Monoclinic KLaRu2O6 from first principles

This crystal was built from KLaTi2O6 (C2/m; itself a constructed crystal) by replacing Ti by Ru.

Method
r2SCAN: meta-GGA DFT (VASP), gave the structure
HSE06: hybrid DFT (VASP), at the r2SCAN geometry
PBEsol: plane-wave DFT (VASP), relaxed for itself

Computing times, on virtual CPUs of a shared AMD EPYC server
Method | k-points | One run
r2SCAN (VASP) | 5×5×5 | not given
r2SCAN (GPAW) | 5×5×5 | 29 min on 8 CPUs
PBEsol (VASP) | 5×5×5 | not given
TASK (VASP) | 5×5×5 | not given
HSE06 (VASP) | 3×3×3 | not given
PBEsol+DMFT (w2dynamics) | 6×6×6 | not given
One run is the wall time to compute the 10-atom cell from scratch, at fixed geometry with those k-points, plus any analysis of its bands, orbitals and charges, which differs between methods. DMFT's k-points and times are for primitive cells, which can have fewer atoms, and one run covers its bands and all the iterations of its loop.

The cell's proportions changed by 24% as it relaxed. A machine-learned potential finds that this structure, once disturbed, distorts and gains at least 62 meV per atom. The spins were started parallel, and another order may lie lower.

Structure
The crystal is monoclinic, C2/m (No. 12), with a = 11.930 Å, b = 5.866 Å, c = 5.320 Å, β = 112.8°. Its sites are O 4i (0.6263, 0, 0.245), 8j (0.3571, 0.264, 0.185); K 2a (0, 0, 0); Ru 4i (0.7291, 0, 0.069); La 2d (0, 1/2, 1/2). K has 4 O at 2.66 Å; La has 6 O at 2.38 to 2.43 Å; Ru has 5 O at 1.81 to 2.05 Å.

Properties
Property | Method and value
Band gap (eV) | r2SCAN gives 0.65, HSE06 gives 1.99, PBEsol gives 0.00
Formation energy (eV/atom) | r2SCAN gives −1.731, PBEsol gives −1.545
Spin moment per atom (μB) | r2SCAN gives 0.40, HSE06 gives 0.40, PBEsol gives 0.40
Volume per atom (Å³) | r2SCAN gives 17.16, PBEsol gives 16.72
Harmonic-mean electron mass (m_e) | r2SCAN gives 1.623

In r2SCAN the valence edge is mainly Ru d and O p; the conduction edge is mainly Ru d. The machine-learned potential SevenNet-l3i5+D3(BJ) has no result, as it relaxes the crystal to another structure. Dynamical mean-field theory (PBEsol+DMFT in w2dynamics; U = 4.8 eV and J = 0.62 eV on Ru d; a static U of 8 eV on O p; no 4f states) describes the paramagnet at 600 K. Such results depend on U and J, and a gap is typically 0.6 eV off. The paramagnet is an insulator, whose states are 61% Ru d just below the gap and 70% just above. It has a gap of about 0.6 eV and unscreened d moments of up to 1.6 μB.